Relaxed structures from a DFT study of an adlayer of atomic P on Cu(111)

They can include metastable forms and reference structures, such as a clean host or a free molecule. Learned potentials proposed many of the starting structures, and made any amorphous part.

A slab (Cu64P), relaxed in rev-vdW-DF2 with the first 32 atoms held:
65
Lattice="10.2041 0 0 -5.102 8.837 0 0 0 22.5" pbc="T T F"
Cu 1.276 0.736 6
Cu 3.826 0.736 6
Cu 6.378 0.736 6
Cu 8.929 0.736 6
Cu 0 2.946 6
Cu 2.551 2.946 6
Cu 5.102 2.946 6
Cu 7.653 2.946 6
Cu -1.276 5.155 6
Cu 1.275 5.155 6
Cu 3.826 5.155 6
Cu 6.378 5.155 6
Cu -2.551 7.364 6
Cu 0 7.364 6
Cu 2.551 7.364 6
Cu 5.102 7.364 6
Cu 0 0 8.083
Cu 2.551 0 8.083
Cu 5.102 0 8.083
Cu 7.653 0 8.083
Cu -1.276 2.209 8.083
Cu 1.275 2.209 8.083
Cu 3.826 2.209 8.083
Cu 6.378 2.209 8.083
Cu -2.551 4.418 8.083
Cu 0 4.418 8.083
Cu 2.551 4.418 8.083
Cu 5.102 4.418 8.083
Cu -3.827 6.628 8.083
Cu -1.276 6.628 8.083
Cu 1.276 6.628 8.083
Cu 3.826 6.628 8.083
Cu -0.03 1.49 10.135
Cu 2.518 1.491 10.138
Cu 1.24 3.7 10.148
Cu 6.348 3.699 10.148
Cu -3.859 8.12 10.138
Cu -1.298 8.114 10.148
Cu 3.793 8.123 10.148
Cu 5.079 1.483 10.156
Cu 7.619 1.484 10.158
Cu -1.302 3.706 10.158
Cu 3.791 3.707 10.154
Cu -2.572 5.906 10.156
Cu -0.023 5.913 10.164
Cu 2.513 5.913 10.156
Cu 5.063 5.909 10.154
Cu 1.246 8.11 10.164
Cu 1.235 0.76 12.207
Cu 3.769 0.778 12.203
Cu 6.339 0.768 12.236
Cu 8.905 0.781 12.201
Cu -0.05 2.944 12.201
Cu 2.516 2.946 12.201
Cu 5.064 2.969 12.214
Cu 7.61 2.97 12.211
Cu 1.232 5.087 12.246
Cu -1.322 5.172 12.236
Cu 3.787 5.178 12.229
Cu 6.338 5.176 12.214
Cu -2.616 7.393 12.203
Cu 2.588 7.436 12.246
Cu 5.084 7.394 12.201
Cu -0.115 7.43 12.26
P 1.246 6.645 13.828

A slab (Cu64P), relaxed in rev-vdW-DF2 with the first 32 atoms held:
65
Lattice="10.2041 0 0 -5.102 8.837 0 0 0 22.5" pbc="T T F"
Cu 1.276 0.736 6
Cu 3.826 0.736 6
Cu 6.378 0.736 6
Cu 8.929 0.736 6
Cu 0 2.946 6
Cu 2.551 2.946 6
Cu 5.102 2.946 6
Cu 7.653 2.946 6
Cu -1.276 5.155 6
Cu 1.275 5.155 6
Cu 3.826 5.155 6
Cu 6.378 5.155 6
Cu -2.551 7.364 6
Cu 0 7.364 6
Cu 2.551 7.364 6
Cu 5.102 7.364 6
Cu 0 0 8.083
Cu 2.551 0 8.083
Cu 5.102 0 8.083
Cu 7.653 0 8.083
Cu -1.276 2.209 8.083
Cu 1.275 2.209 8.083
Cu 3.826 2.209 8.083
Cu 6.378 2.209 8.083
Cu -2.551 4.418 8.083
Cu 0 4.418 8.083
Cu 2.551 4.418 8.083
Cu 5.102 4.418 8.083
Cu -3.827 6.628 8.083
Cu -1.276 6.628 8.083
Cu 1.276 6.628 8.083
Cu 3.826 6.628 8.083
Cu -0.034 1.486 10.149
Cu 2.522 1.497 10.143
Cu 6.356 3.696 10.15
Cu -0.025 5.907 10.144
Cu 5.067 5.906 10.143
Cu -3.857 8.119 10.15
Cu 3.798 8.125 10.149
Cu 5.08 1.486 10.15
Cu 7.625 1.49 10.168
Cu -1.307 3.704 10.152
Cu 1.235 3.694 10.154
Cu 3.807 3.694 10.155
Cu -2.579 5.906 10.151
Cu 2.521 5.921 10.154
Cu -1.302 8.119 10.151
Cu 1.242 8.119 10.152
Cu 1.258 0.756 12.204
Cu 3.768 0.756 12.201
Cu -0.03 2.977 12.231
Cu 2.512 2.97 12.211
Cu 5.061 2.971 12.232
Cu -1.306 5.204 12.201
Cu 1.239 5.178 12.206
Cu 3.788 5.18 12.211
Cu 6.333 5.199 12.201
Cu -2.59 7.389 12.22
Cu -0.056 7.37 12.201
Cu 2.511 7.377 12.231
Cu 5.077 7.373 12.204
Cu 6.267 0.712 12.259
Cu 8.953 0.724 12.254
Cu 7.62 3.058 12.259
P 7.609 1.502 13.842

A slab (Cu64P), relaxed in rev-vdW-DF2 with the first 32 atoms held:
65
Lattice="10.2041 0 0 -5.102 8.837 0 0 0 22.5" pbc="T T F"
Cu 1.276 0.736 6
Cu 3.826 0.736 6
Cu 6.378 0.736 6
Cu 8.929 0.736 6
Cu 0 2.946 6
Cu 2.551 2.946 6
Cu 5.102 2.946 6
Cu 7.653 2.946 6
Cu -1.276 5.155 6
Cu 1.275 5.155 6
Cu 3.826 5.155 6
Cu 6.378 5.155 6
Cu -2.551 7.364 6
Cu 0 7.364 6
Cu 2.551 7.364 6
Cu 5.102 7.364 6
Cu 0 0 8.083
Cu 2.551 0 8.083
Cu 5.102 0 8.083
Cu 7.653 0 8.083
Cu -1.276 2.209 8.083
Cu 1.275 2.209 8.083
Cu 3.826 2.209 8.083
Cu 6.378 2.209 8.083
Cu -2.551 4.418 8.083
Cu 0 4.418 8.083
Cu 2.551 4.418 8.083
Cu 5.102 4.418 8.083
Cu -3.827 6.628 8.083
Cu -1.276 6.628 8.083
Cu 1.276 6.628 8.083
Cu 3.826 6.628 8.083
Cu 2.521 1.49 10.134
Cu 5.068 1.492 10.138
Cu -1.306 3.7 10.148
Cu 3.79 3.7 10.148
Cu -3.861 8.123 10.148
Cu -1.309 8.12 10.138
Cu 1.252 8.114 10.148
Cu -0.035 1.484 10.158
Cu 7.629 1.484 10.156
Cu 1.248 3.706 10.158
Cu 6.342 3.708 10.154
Cu -2.591 5.91 10.154
Cu -0.021 5.907 10.156
Cu 2.528 5.913 10.164
Cu 5.063 5.914 10.156
Cu 3.796 8.11 10.164
Cu 1.251 0.782 12.2
Cu 3.784 0.761 12.207
Cu 6.319 0.778 12.203
Cu 8.889 0.769 12.236
Cu 2.5 2.945 12.201
Cu 5.066 2.947 12.201
Cu -0.044 2.971 12.211
Cu 7.614 2.97 12.213
Cu 3.783 5.088 12.246
Cu -1.316 5.177 12.213
Cu 1.227 5.172 12.235
Cu 6.337 5.178 12.229
Cu -2.57 7.395 12.2
Cu -0.066 7.394 12.203
Cu 5.137 7.437 12.247
Cu 2.434 7.431 12.261
P 3.793 6.644 13.828

A slab (Cu64P4), relaxed in rev-vdW-DF2 with the first 32 atoms held:
68
Lattice="10.2041 0 0 -5.102 8.837 0 0 0 22.5" pbc="T T F"
Cu 1.276 0.736 6
Cu 3.826 0.736 6
Cu 6.378 0.736 6
Cu 8.929 0.736 6
Cu 0 2.946 6
Cu 2.551 2.946 6
Cu 5.102 2.946 6
Cu 7.653 2.946 6
Cu -1.276 5.155 6
Cu 1.275 5.155 6
Cu 3.826 5.155 6
Cu 6.378 5.155 6
Cu -2.551 7.364 6
Cu 0 7.364 6
Cu 2.551 7.364 6
Cu 5.102 7.364 6
Cu 0 0 8.083
Cu 2.551 0 8.083
Cu 5.102 0 8.083
Cu 7.653 0 8.083
Cu -1.276 2.209 8.083
Cu 1.275 2.209 8.083
Cu 3.826 2.209 8.083
Cu 6.378 2.209 8.083
Cu -2.551 4.418 8.083
Cu 0 4.418 8.083
Cu 2.551 4.418 8.083
Cu 5.102 4.418 8.083
Cu -3.827 6.628 8.083
Cu -1.276 6.628 8.083
Cu 1.276 6.628 8.083
Cu 3.826 6.628 8.083
Cu 2.523 1.489 10.147
Cu 3.803 3.678 10.133
Cu 2.515 5.916 10.139
Cu 5.076 5.906 10.11
Cu -3.835 8.123 10.133
Cu 3.787 8.119 10.139
Cu -0.044 1.479 10.178
Cu 5.075 1.506 10.173
Cu 7.633 1.478 10.179
Cu -1.306 3.7 10.156
Cu 1.248 3.716 10.178
Cu 6.346 3.699 10.17
Cu -2.582 5.91 10.17
Cu -0.014 5.907 10.179
Cu -1.317 8.107 10.173
Cu 1.244 8.119 10.157
Cu 3.758 5.128 12.094
Cu 5.091 7.438 12.093
Cu 1.258 0.792 12.205
Cu 3.786 0.759 12.215
Cu 6.315 0.775 12.226
Cu 2.494 2.933 12.205
Cu -0.043 2.97 12.227
Cu 7.637 2.955 12.224
Cu -1.291 5.164 12.224
Cu 6.372 5.158 12.24
Cu -0.064 7.399 12.226
Cu 2.47 7.411 12.242
Cu 8.879 0.756 12.346
Cu 5.07 2.967 12.34
Cu 1.234 5.188 12.345
Cu -2.586 7.381 12.341
P 4.864 4.695 14.123
P 2.836 5.87 14.126
P 6.02 6.699 14.123
P 3.989 7.869 14.125

A slab (Cu64P4), relaxed in rev-vdW-DF2 with the first 32 atoms held:
68
Lattice="10.2041 0 0 -5.102 8.837 0 0 0 22.5" pbc="T T F"
Cu 1.276 0.736 6
Cu 3.826 0.736 6
Cu 6.378 0.736 6
Cu 8.929 0.736 6
Cu 0 2.946 6
Cu 2.551 2.946 6
Cu 5.102 2.946 6
Cu 7.653 2.946 6
Cu -1.276 5.155 6
Cu 1.275 5.155 6
Cu 3.826 5.155 6
Cu 6.378 5.155 6
Cu -2.551 7.364 6
Cu 0 7.364 6
Cu 2.551 7.364 6
Cu 5.102 7.364 6
Cu 0 0 8.083
Cu 2.551 0 8.083
Cu 5.102 0 8.083
Cu 7.653 0 8.083
Cu -1.276 2.209 8.083
Cu 1.275 2.209 8.083
Cu 3.826 2.209 8.083
Cu 6.378 2.209 8.083
Cu -2.551 4.418 8.083
Cu 0 4.418 8.083
Cu 2.551 4.418 8.083
Cu 5.102 4.418 8.083
Cu -3.827 6.628 8.083
Cu -1.276 6.628 8.083
Cu 1.276 6.628 8.083
Cu 3.826 6.628 8.083
Cu -0.034 1.483 10.141
Cu 2.534 1.479 10.143
Cu 1.251 3.694 10.141
Cu -2.566 5.912 10.149
Cu 5.068 5.911 10.143
Cu -3.85 8.111 10.137
Cu 5.086 1.506 10.165
Cu 7.617 1.493 10.151
Cu -1.3 3.702 10.159
Cu 3.809 3.703 10.166
Cu 6.355 3.7 10.152
Cu -0.038 5.912 10.18
Cu 2.528 5.907 10.179
Cu -1.267 8.108 10.17
Cu 1.249 8.092 10.154
Cu 3.771 8.108 10.165
Cu 1.235 0.762 12.213
Cu 3.784 0.756 12.218
Cu 6.337 0.774 12.188
Cu 8.898 0.756 12.211
Cu -0.029 2.93 12.192
Cu 2.513 2.929 12.2
Cu 7.636 2.921 12.23
Cu 1.218 5.102 12.194
Cu 6.338 5.309 12.156
Cu -2.592 7.442 12.193
Cu 5.071 7.436 12.196
Cu 5.05 2.943 12.288
Cu -1.341 5.173 12.305
Cu 3.777 5.188 12.299
Cu -0.096 7.367 12.339
Cu 2.555 7.389 12.323
P 7.359 4.312 14.01
P 5.186 4.456 14.031
P 1.31 6.301 14.089
P 1.193 8.412 14.09

A slab (Cu64P4), relaxed in rev-vdW-DF2 with the first 32 atoms held:
68
Lattice="10.2041 0 0 -5.102 8.837 0 0 0 22.5" pbc="T T F"
Cu 1.276 0.736 6
Cu 3.826 0.736 6
Cu 6.378 0.736 6
Cu 8.929 0.736 6
Cu 0 2.946 6
Cu 2.551 2.946 6
Cu 5.102 2.946 6
Cu 7.653 2.946 6
Cu -1.276 5.155 6
Cu 1.275 5.155 6
Cu 3.826 5.155 6
Cu 6.378 5.155 6
Cu -2.551 7.364 6
Cu 0 7.364 6
Cu 2.551 7.364 6
Cu 5.102 7.364 6
Cu 0 0 8.083
Cu 2.551 0 8.083
Cu 5.102 0 8.083
Cu 7.653 0 8.083
Cu -1.276 2.209 8.083
Cu 1.275 2.209 8.083
Cu 3.826 2.209 8.083
Cu 6.378 2.209 8.083
Cu -2.551 4.418 8.083
Cu 0 4.418 8.083
Cu 2.551 4.418 8.083
Cu 5.102 4.418 8.083
Cu -3.827 6.628 8.083
Cu -1.276 6.628 8.083
Cu 1.276 6.628 8.083
Cu 3.826 6.628 8.083
Cu 2.512 1.483 10.136
Cu 5.068 1.481 10.142
Cu 6.348 3.698 10.147
Cu -0.02 1.481 10.161
Cu 7.635 1.474 10.163
Cu -1.304 3.693 10.15
Cu 1.25 3.71 10.161
Cu 3.794 3.707 10.156
Cu -2.573 5.909 10.153
Cu -0.015 5.911 10.167
Cu 2.529 5.905 10.165
Cu 5.066 5.909 10.165
Cu -3.858 8.116 10.153
Cu -1.302 8.102 10.173
Cu 1.259 8.108 10.152
Cu 3.801 8.119 10.157
Cu 3.78 0.78 12.207
Cu 6.317 0.789 12.211
Cu -0.05 2.975 12.195
Cu 2.522 2.96 12.189
Cu 5.073 2.954 12.207
Cu 7.608 2.983 12.212
Cu 6.361 5.144 12.216
Cu -1.305 5.162 12.212
Cu 5.069 7.338 12.222
Cu 2.515 7.448 12.223
Cu 1.258 0.82 12.258
Cu 8.866 0.825 12.282
Cu 1.22 5.108 12.271
Cu 3.817 5.113 12.272
Cu -2.584 7.339 12.257
Cu -0.05 7.437 12.266
P 1.156 6.577 14.024
P -3.77 8.204 14.027
P 3.35 6.327 14.186
P 4.235 8.436 14.187

A slab (Cu64P4), relaxed in rev-vdW-DF2 with the first 32 atoms held:
68
Lattice="10.2041 0 0 -5.102 8.837 0 0 0 22.5" pbc="T T F"
Cu 1.276 0.736 6
Cu 3.826 0.736 6
Cu 6.378 0.736 6
Cu 8.929 0.736 6
Cu 0 2.946 6
Cu 2.551 2.946 6
Cu 5.102 2.946 6
Cu 7.653 2.946 6
Cu -1.276 5.155 6
Cu 1.275 5.155 6
Cu 3.826 5.155 6
Cu 6.378 5.155 6
Cu -2.551 7.364 6
Cu 0 7.364 6
Cu 2.551 7.364 6
Cu 5.102 7.364 6
Cu 0 0 8.083
Cu 2.551 0 8.083
Cu 5.102 0 8.083
Cu 7.653 0 8.083
Cu -1.276 2.209 8.083
Cu 1.275 2.209 8.083
Cu 3.826 2.209 8.083
Cu 6.378 2.209 8.083
Cu -2.551 4.418 8.083
Cu 0 4.418 8.083
Cu 2.551 4.418 8.083
Cu 5.102 4.418 8.083
Cu -3.827 6.628 8.083
Cu -1.276 6.628 8.083
Cu 1.276 6.628 8.083
Cu 3.826 6.628 8.083
Cu -0.031 1.489 10.143
Cu 2.531 1.477 10.139
Cu 1.246 3.71 10.142
Cu 3.792 3.695 10.14
Cu -2.565 5.911 10.131
Cu -0.019 5.913 10.14
Cu -1.292 8.116 10.141
Cu 5.093 1.478 10.174
Cu 7.609 1.494 10.183
Cu -1.316 3.684 10.162
Cu 6.345 3.692 10.159
Cu 2.538 5.923 10.195
Cu 5.071 5.902 10.153
Cu -3.869 8.108 10.16
Cu 1.271 8.12 10.164
Cu 3.798 8.108 10.18
Cu 3.758 0.75 12.214
Cu 1.241 0.766 12.204
Cu 8.931 0.8 12.2
Cu 2.466 2.942 12.197
Cu 4.976 2.94 12.231
Cu -0.036 2.978 12.206
Cu -1.282 5.164 12.189
Cu 1.225 5.16 12.217
Cu 6.441 5.24 12.165
Cu -2.592 7.421 12.199
Cu -0.087 7.354 12.205
Cu 6.3 0.79 12.313
Cu 7.596 2.992 12.314
Cu 3.76 5.121 12.276
Cu 2.524 7.34 12.345
Cu 5.073 7.396 12.299
P 6.055 3.842 14.011
P 5.113 5.806 14.026
P 7.89 0.193 14.095
P 0.942 8.017 14.097

A slab (Cu64P6), relaxed in rev-vdW-DF2 with the first 32 atoms held:
70
Lattice="10.2041 0 0 -5.102 8.837 0 0 0 22.5" pbc="T T F"
Cu 1.276 0.736 6
Cu 3.826 0.736 6
Cu 6.378 0.736 6
Cu 8.929 0.736 6
Cu 0 2.946 6
Cu 2.551 2.946 6
Cu 5.102 2.946 6
Cu 7.653 2.946 6
Cu -1.276 5.155 6
Cu 1.275 5.155 6
Cu 3.826 5.155 6
Cu 6.378 5.155 6
Cu -2.551 7.364 6
Cu 0 7.364 6
Cu 2.551 7.364 6
Cu 5.102 7.364 6
Cu 0 0 8.083
Cu 2.551 0 8.083
Cu 5.102 0 8.083
Cu 7.653 0 8.083
Cu -1.276 2.209 8.083
Cu 1.275 2.209 8.083
Cu 3.826 2.209 8.083
Cu 6.378 2.209 8.083
Cu -2.551 4.418 8.083
Cu 0 4.418 8.083
Cu 2.551 4.418 8.083
Cu 5.102 4.418 8.083
Cu -3.827 6.628 8.083
Cu -1.276 6.628 8.083
Cu 1.276 6.628 8.083
Cu 3.826 6.628 8.083
Cu -0.039 1.48 10.132
Cu 2.525 1.478 10.143
Cu -1.311 3.689 10.122
Cu 1.248 3.701 10.142
Cu 3.799 3.693 10.147
Cu -2.579 5.902 10.1
Cu -3.865 8.1 10.121
Cu 5.07 1.481 10.178
Cu 7.635 1.491 10.21
Cu 6.36 3.685 10.155
Cu -0.01 5.907 10.174
Cu 2.515 5.909 10.172
Cu 5.065 5.909 10.153
Cu -1.287 8.12 10.173
Cu 1.246 8.113 10.18
Cu 3.81 8.122 10.203
Cu 1.202 0.726 12.141
Cu -0.07 2.95 12.141
Cu -1.336 5.166 12.136
Cu -2.599 7.38 12.134
Cu 6.319 0.75 12.232
Cu 2.528 2.974 12.187
Cu 5.047 2.969 12.213
Cu 6.29 5.148 12.187
Cu 3.772 5.155 12.214
Cu 2.496 7.364 12.229
Cu 8.859 0.742 12.345
Cu 3.768 0.804 12.317
Cu 7.555 2.987 12.34
Cu 1.26 5.133 12.323
Cu 5.046 7.317 12.326
Cu -0.034 7.38 12.331
P -1.457 6.554 14.141
P 2.24 0.724 14.245
P 0.106 1.56 14.154
P 0.443 3.835 14.243
P -1.783 4.272 14.246
P -3.587 7.406 14.238

A slab (Cu64P6), relaxed in rev-vdW-DF2 with the first 32 atoms held:
70
Lattice="10.2041 0 0 -5.102 8.837 0 0 0 22.5" pbc="T T F"
Cu 1.276 0.736 6
Cu 3.826 0.736 6
Cu 6.378 0.736 6
Cu 8.929 0.736 6
Cu 0 2.946 6
Cu 2.551 2.946 6
Cu 5.102 2.946 6
Cu 7.653 2.946 6
Cu -1.276 5.155 6
Cu 1.275 5.155 6
Cu 3.826 5.155 6
Cu 6.378 5.155 6
Cu -2.551 7.364 6
Cu 0 7.364 6
Cu 2.551 7.364 6
Cu 5.102 7.364 6
Cu 0 0 8.083
Cu 2.551 0 8.083
Cu 5.102 0 8.083
Cu 7.653 0 8.083
Cu -1.276 2.209 8.083
Cu 1.275 2.209 8.083
Cu 3.826 2.209 8.083
Cu 6.378 2.209 8.083
Cu -2.551 4.418 8.083
Cu 0 4.418 8.083
Cu 2.551 4.418 8.083
Cu 5.102 4.418 8.083
Cu -3.827 6.628 8.083
Cu -1.276 6.628 8.083
Cu 1.276 6.628 8.083
Cu 3.826 6.628 8.083
Cu -0.023 1.481 10.102
Cu -1.307 3.679 10.122
Cu -2.582 5.895 10.133
Cu -0.02 5.894 10.144
Cu -3.855 8.106 10.123
Cu -1.295 8.116 10.142
Cu 1.254 8.11 10.147
Cu 2.547 1.486 10.173
Cu 5.073 1.487 10.173
Cu 7.623 1.489 10.153
Cu 1.27 3.7 10.171
Cu 3.804 3.692 10.18
Cu 6.368 3.7 10.204
Cu 2.526 5.896 10.177
Cu 5.092 5.908 10.208
Cu 3.813 8.101 10.154
Cu 1.23 0.745 12.137
Cu -0.04 2.956 12.134
Cu -1.336 5.141 12.143
Cu -2.608 7.365 12.14
Cu 6.335 0.733 12.213
Cu 8.852 0.723 12.188
Cu 5.059 2.944 12.229
Cu 3.779 5.167 12.231
Cu -0.01 7.387 12.188
Cu 2.506 7.382 12.214
Cu 3.825 0.71 12.325
Cu 7.61 2.894 12.329
Cu 2.528 2.961 12.328
Cu 1.228 5.217 12.315
Cu 6.319 5.158 12.344
Cu 5.015 7.402 12.335
P 1.098 2.148 14.141
P -1.031 3.001 14.238
P -0.309 5.159 14.246
P -2.445 5.991 14.153
P -2.119 8.268 14.242
P -4.346 8.709 14.245

A slab (Cu64P6), relaxed in rev-vdW-DF2 with the first 32 atoms held:
70
Lattice="10.2041 0 0 -5.102 8.837 0 0 0 22.5" pbc="T T F"
Cu 1.276 0.736 6
Cu 3.826 0.736 6
Cu 6.378 0.736 6
Cu 8.929 0.736 6
Cu 0 2.946 6
Cu 2.551 2.946 6
Cu 5.102 2.946 6
Cu 7.653 2.946 6
Cu -1.276 5.155 6
Cu 1.275 5.155 6
Cu 3.826 5.155 6
Cu 6.378 5.155 6
Cu -2.551 7.364 6
Cu 0 7.364 6
Cu 2.551 7.364 6
Cu 5.102 7.364 6
Cu 0 0 8.083
Cu 2.551 0 8.083
Cu 5.102 0 8.083
Cu 7.653 0 8.083
Cu -1.276 2.209 8.083
Cu 1.275 2.209 8.083
Cu 3.826 2.209 8.083
Cu 6.378 2.209 8.083
Cu -2.551 4.418 8.083
Cu 0 4.418 8.083
Cu 2.551 4.418 8.083
Cu 5.102 4.418 8.083
Cu -3.827 6.628 8.083
Cu -1.276 6.628 8.083
Cu 1.276 6.628 8.083
Cu 3.826 6.628 8.083
Cu 5.063 1.493 10.121
Cu 7.643 1.48 10.136
Cu 3.803 3.704 10.149
Cu 2.53 5.894 10.144
Cu 1.266 8.11 10.108
Cu -0.022 1.498 10.157
Cu 2.543 1.484 10.171
Cu -1.321 3.693 10.192
Cu 1.243 3.726 10.175
Cu 6.361 3.688 10.168
Cu -2.58 5.909 10.154
Cu -0.033 5.913 10.174
Cu 5.085 5.927 10.179
Cu -3.867 8.115 10.177
Cu -1.296 8.121 10.161
Cu 3.833 8.107 10.182
Cu 6.313 0.787 12.088
Cu 1.238 0.78 12.219
Cu -0.028 2.993 12.225
Cu 2.475 2.973 12.214
Cu 5.023 2.979 12.21
Cu 3.757 5.133 12.212
Cu 6.374 5.077 12.226
Cu -1.339 5.182 12.245
Cu -2.588 7.436 12.206
Cu -0.053 7.394 12.219
Cu 2.558 7.352 12.152
Cu 3.768 0.787 12.313
Cu 8.937 0.767 12.252
Cu 7.648 2.921 12.321
Cu 1.203 5.204 12.314
Cu 5.073 7.407 12.538
P 5.232 0.235 14.138
P 4.952 5.474 14.107
P -3.354 6.447 14.085
P 1.321 7.089 14.149
P 7.188 1.466 14.152
P 3.289 8.349 14.202

A slab (Cu64P6), relaxed in rev-vdW-DF2 with the first 32 atoms held:
70
Lattice="10.2041 0 0 -5.102 8.837 0 0 0 22.5" pbc="T T F"
Cu 1.276 0.736 6
Cu 3.826 0.736 6
Cu 6.378 0.736 6
Cu 8.929 0.736 6
Cu 0 2.946 6
Cu 2.551 2.946 6
Cu 5.102 2.946 6
Cu 7.653 2.946 6
Cu -1.276 5.155 6
Cu 1.275 5.155 6
Cu 3.826 5.155 6
Cu 6.378 5.155 6
Cu -2.551 7.364 6
Cu 0 7.364 6
Cu 2.551 7.364 6
Cu 5.102 7.364 6
Cu 0 0 8.083
Cu 2.551 0 8.083
Cu 5.102 0 8.083
Cu 7.653 0 8.083
Cu -1.276 2.209 8.083
Cu 1.275 2.209 8.083
Cu 3.826 2.209 8.083
Cu 6.378 2.209 8.083
Cu -2.551 4.418 8.083
Cu 0 4.418 8.083
Cu 2.551 4.418 8.083
Cu 5.102 4.418 8.083
Cu -3.827 6.628 8.083
Cu -1.276 6.628 8.083
Cu 1.276 6.628 8.083
Cu 3.826 6.628 8.083
Cu -0.026 1.486 10.138
Cu 2.511 1.498 10.121
Cu 5.094 1.462 10.106
Cu 7.636 1.497 10.136
Cu 3.8 3.667 10.149
Cu 5.07 5.904 10.146
Cu -1.29 8.1 10.14
Cu -1.323 3.691 10.178
Cu 1.266 3.691 10.19
Cu 6.348 3.705 10.184
Cu -2.587 5.921 10.189
Cu -0.025 5.896 10.164
Cu 2.52 5.909 10.164
Cu -3.842 8.109 10.175
Cu 1.273 8.084 10.181
Cu 3.773 8.096 10.186
Cu 6.427 0.723 12.142
Cu 3.736 0.77 12.089
Cu 3.809 5.089 12.148
Cu 1.203 0.788 12.19
Cu 8.924 0.764 12.202
Cu 5.085 2.934 12.205
Cu -0.083 2.957 12.218
Cu -1.351 5.159 12.217
Cu 1.175 5.156 12.239
Cu 5.084 7.448 12.232
Cu 7.594 2.974 12.329
Cu 6.313 5.218 12.267
Cu -2.56 7.399 12.324
Cu -0.031 7.367 12.259
Cu 2.477 2.962 12.394
Cu 2.524 7.365 12.603
P 2.485 5.361 14.089
P 4.419 6.29 14.059
P -1.244 8.432 14.139
P 3.81 1.908 14.15
P 6.119 2.02 14.154
P 1.051 8.551 14.237

A slab (Cu64P8), relaxed in rev-vdW-DF2 with the first 32 atoms held:
72
Lattice="10.2041 0 0 -5.102 8.837 0 0 0 22.5" pbc="T T F"
Cu 1.276 0.736 6
Cu 3.826 0.736 6
Cu 6.378 0.736 6
Cu 8.929 0.736 6
Cu 0 2.946 6
Cu 2.551 2.946 6
Cu 5.102 2.946 6
Cu 7.653 2.946 6
Cu -1.276 5.155 6
Cu 1.275 5.155 6
Cu 3.826 5.155 6
Cu 6.378 5.155 6
Cu -2.551 7.364 6
Cu 0 7.364 6
Cu 2.551 7.364 6
Cu 5.102 7.364 6
Cu 0 0 8.083
Cu 2.551 0 8.083
Cu 5.102 0 8.083
Cu 7.653 0 8.083
Cu -1.276 2.209 8.083
Cu 1.275 2.209 8.083
Cu 3.826 2.209 8.083
Cu 6.378 2.209 8.083
Cu -2.551 4.418 8.083
Cu 0 4.418 8.083
Cu 2.551 4.418 8.083
Cu 5.102 4.418 8.083
Cu -3.827 6.628 8.083
Cu -1.276 6.628 8.083
Cu 1.276 6.628 8.083
Cu 3.826 6.628 8.083
Cu 1.254 3.708 10.15
Cu 3.803 3.701 10.144
Cu -0.038 5.889 10.144
Cu 2.519 5.927 10.132
Cu -1.296 8.105 10.13
Cu 1.244 8.109 10.147
Cu -0.024 1.469 10.152
Cu 2.528 1.496 10.17
Cu 5.062 1.497 10.157
Cu 7.633 1.479 10.151
Cu -1.324 3.679 10.163
Cu 6.356 3.687 10.208
Cu -2.59 5.881 10.173
Cu 5.067 5.911 10.153
Cu -3.847 8.109 10.162
Cu 3.816 8.118 10.225
Cu 6.297 0.762 12.174
Cu 0.003 2.976 12.174
Cu 1.224 5.184 12.213
Cu 3.757 5.272 12.169
Cu -2.551 7.312 12.183
Cu -0.028 7.387 12.209
Cu 1.249 0.797 12.265
Cu 3.779 0.758 12.254
Cu 8.928 0.752 12.307
Cu 5.04 2.93 12.279
Cu 2.519 2.969 12.251
Cu 7.576 2.982 12.313
Cu -1.338 5.107 12.258
Cu 6.287 5.193 12.324
Cu 5.137 7.381 12.334
Cu 2.535 7.465 12.278
P 4.767 4.38 14.022
P -3.532 8.226 14.034
P 7.37 1.3 14.096
P -1.063 2.419 14.097
P 2.517 4.283 14.168
P -0.523 6.109 14.194
P 1.739 6.439 14.203
P -1.28 8.279 14.175

A slab (Cu64P8), relaxed in rev-vdW-DF2 with the first 32 atoms held:
72
Lattice="10.2041 0 0 -5.102 8.837 0 0 0 22.5" pbc="T T F"
Cu 1.276 0.736 6
Cu 3.826 0.736 6
Cu 6.378 0.736 6
Cu 8.929 0.736 6
Cu 0 2.946 6
Cu 2.551 2.946 6
Cu 5.102 2.946 6
Cu 7.653 2.946 6
Cu -1.276 5.155 6
Cu 1.275 5.155 6
Cu 3.826 5.155 6
Cu 6.378 5.155 6
Cu -2.551 7.364 6
Cu 0 7.364 6
Cu 2.551 7.364 6
Cu 5.102 7.364 6
Cu 0 0 8.083
Cu 2.551 0 8.083
Cu 5.102 0 8.083
Cu 7.653 0 8.083
Cu -1.276 2.209 8.083
Cu 1.275 2.209 8.083
Cu 3.826 2.209 8.083
Cu 6.378 2.209 8.083
Cu -2.551 4.418 8.083
Cu 0 4.418 8.083
Cu 2.551 4.418 8.083
Cu 5.102 4.418 8.083
Cu -3.827 6.628 8.083
Cu -1.276 6.628 8.083
Cu 1.276 6.628 8.083
Cu 3.826 6.628 8.083
Cu 5.087 1.482 10.13
Cu 1.255 3.698 10.141
Cu -2.578 5.923 10.149
Cu -3.851 8.11 10.14
Cu 1.256 8.112 10.125
Cu -0.032 1.481 10.155
Cu 2.531 1.505 10.15
Cu 7.653 1.494 10.169
Cu -1.324 3.691 10.181
Cu 3.819 3.7 10.169
Cu 6.378 3.68 10.181
Cu -0.015 5.9 10.151
Cu 2.52 5.902 10.155
Cu 5.073 5.917 10.164
Cu -1.307 8.116 10.182
Cu 3.811 8.102 10.209
Cu 6.335 0.743 12.14
Cu 1.272 0.785 12.17
Cu 3.813 0.796 12.246
Cu -0.034 2.926 12.189
Cu 5.058 2.967 12.235
Cu 6.329 5.141 12.196
Cu 1.208 5.178 12.239
Cu -1.347 5.255 12.203
Cu -0.053 7.398 12.225
Cu 2.504 7.374 12.242
Cu 8.939 0.73 12.303
Cu 2.536 2.972 12.257
Cu 3.81 5.188 12.255
Cu -2.533 7.433 12.3
Cu 5.067 7.379 12.331
Cu 7.679 2.995 12.498
P -0.775 4.081 14.047
P 6.122 2.079 14.062
P 6.476 6.358 14.1
P -3.826 8.458 14.1
P 7.559 0.369 14.168
P 1.418 3.754 14.166
P 2.586 5.738 14.199
P 1.076 7.399 14.236
